Relaxed structures from a DFT study of these cases:
- the reaction Ga(Me2amd)* + H(Me2amd)(g) → Ga(Me2amd)2* + H* (on O) (Me2amd = N,N'-dimethylacetamidinate) at a top Ga atom (originally bonded to 3 O) on bare β-Ga2O3(010)
- a top Ga atom (originally bonded to 3 O) carrying 1 Me2amd (the surface has 1 H on its O atoms; Me2amd = N,N'-dimethylacetamidinate) on bare β-Ga2O3(010)
- a top Ga atom (originally bonded to 3 O) carrying 2 Me2amd (the surface has 2 H on its O atoms; Me2amd = N,N'-dimethylacetamidinate) on bare β-Ga2O3(010)

They can include metastable forms and reference structures, such as a clean host or a free molecule. Learned potentials proposed many of the starting structures, and made any amorphous part.

A slab (C8Ga48H20N4O72), relaxed in r2SCAN+rVV10 with the first 40 atoms held:
152
Lattice="11.595 0 0 -2.9132 11.8541 0 0 0 27.5" pbc="T T F"
O 1.456 0.069 6.014
O 7.253 0.069 6.014
O 1.499 3.641 6.036
O 7.296 3.641 6.036
O 4.134 3.983 6
O 9.931 3.983 6
O -1.263 7.878 6
O 4.535 7.878 6
O 1.372 8.219 6.035
O 7.17 8.219 6.035
O 1.416 11.791 6.014
O 7.213 11.791 6.014
Ga 1.415 1.8 6.404
Ga 7.213 1.8 6.404
Ga -0.049 4.481 6.366
Ga 5.748 4.481 6.366
Ga 2.92 7.38 6.366
Ga 8.718 7.38 6.366
Ga 1.456 10.06 6.404
Ga 7.253 10.06 6.404
Ga 4.34 0.983 7.488
Ga 10.137 0.983 7.488
Ga 3.006 4.064 7.471
Ga 8.803 4.064 7.471
Ga -0.135 7.796 7.471
Ga 5.663 7.796 7.471
Ga -1.469 10.877 7.488
Ga 4.329 10.877 7.488
O 0.099 5.854 7.574
O 5.896 5.854 7.574
O 2.772 6.006 7.574
O 8.57 6.006 7.574
O 0.068 2.008 7.723
O 5.866 2.008 7.723
O 2.818 2.07 7.684
O 8.616 2.07 7.684
O 0.053 9.79 7.684
O 5.85 9.79 7.684
O 2.803 9.852 7.722
O 8.6 9.852 7.722
O 4.206 4.095 9.032
O -1.354 7.792 9.017
O 4.292 0.032 9.124
O 10.093 0.046 9.147
O 1.572 3.882 9.113
O 7.373 3.869 9.143
O 9.997 4.052 9.065
O 4.48 7.776 9.05
O 1.282 7.979 9.103
O 7.117 7.996 9.11
O -1.421 11.842 9.111
O 4.339 11.826 9.117
Ga 7.137 1.882 9.225
Ga 0.018 4.899 9.18
Ga 5.828 4.92 9.196
Ga 8.628 6.935 9.17
Ga 2.856 6.954 9.179
Ga 1.525 9.98 9.18
Ga 1.325 1.897 9.257
Ga 7.336 9.992 9.288
Ga 3.043 4.044 10.518
Ga -0.176 7.815 10.46
Ga 5.681 7.851 10.535
O 2.793 2.116 10.634
Ga 8.836 3.99 10.575
O 0.062 9.791 10.612
O 5.873 9.766 10.593
Ga 4.322 10.749 10.624
Ga 4.302 1.043 10.668
Ga 10.117 1.014 10.732
O 5.906 1.942 10.71
O 8.554 2.064 10.672
O 0.035 5.933 10.688
O 2.829 5.947 10.685
O 8.657 5.883 10.657
O 5.913 5.952 10.693
O 2.696 9.92 10.693
Ga -1.476 10.912 10.692
O 0.138 1.875 10.755
O 8.533 10.026 10.818
O 4.311 4.074 12.022
O -1.354 7.904 12.004
O 1.498 3.928 12.104
O 10.038 3.972 12.138
O 4.495 7.909 12.096
O 1.482 8.01 12.133
O 7.286 7.986 12.059
Ga 1.354 9.992 12.056
O 4.39 0.01 12.231
O 1.727 0.074 12.197
Ga 7.042 1.881 12.205
Ga 8.724 6.88 12.187
O 4.403 11.785 12.169
O 7.331 3.876 12.303
Ga -0.01 4.965 12.284
Ga 5.855 5.031 12.326
Ga 2.986 6.894 12.284
O 6.992 11.81 12.275
Ga 1.281 1.959 12.361
H 5.355 11.698 12.437
Ga 7.527 9.939 12.5
Ga 2.984 4.167 13.332
Ga 0.011 7.799 13.287
Ga 5.868 7.827 13.405
O 8.469 1.963 13.564
O 2.845 2.391 13.632
Ga 8.841 3.848 13.571
O 0.181 9.597 13.593
O 0.059 1.939 13.742
O 8.853 5.87 13.744
Ga 4.082 1.037 13.822
O 2.84 5.888 13.787
O -0.151 6.075 13.767
O 5.941 6.075 13.8
Ga 10.594 0.531 13.923
O 5.815 1.704 13.875
O 6.252 9.519 13.85
O 8.748 10.677 13.936
Ga -1.037 11.037 13.874
H 9.825 5.98 13.97
H 3.932 9.834 14.774
O 3.075 0.032 14.942
Ga 7.326 1.523 14.931
H -0.23 3.687 15.173
H 2.724 11.07 15.184
N 9.32 3.803 15.515
C 3.656 10.602 15.503
N 4.711 11.608 15.572
N 9.838 0.337 15.724
C -0.902 4.125 15.912
H -0.719 5.2 15.959
C 5.938 11.306 15.97
N 7.288 2.956 16.186
H 0.107 1.073 16.303
C 8.399 3.659 16.446
H 7.133 9.611 16.375
H 3.463 10.141 16.473
C 11.008 0.292 16.615
H 5.319 2.446 16.633
H 8.629 11.192 16.576
H 5.414 9.347 16.69
C 6.221 10.067 16.757
H -0.663 3.668 16.874
C 6.117 3.064 17.048
H 5.741 4.09 17.08
H 10.71 0.488 17.649
C 8.56 4.268 17.809
H 6.374 10.33 17.809
H 9.416 4.933 17.857
H 7.664 4.841 18.05
H 6.309 2.723 18.07
H 8.662 3.494 18.574
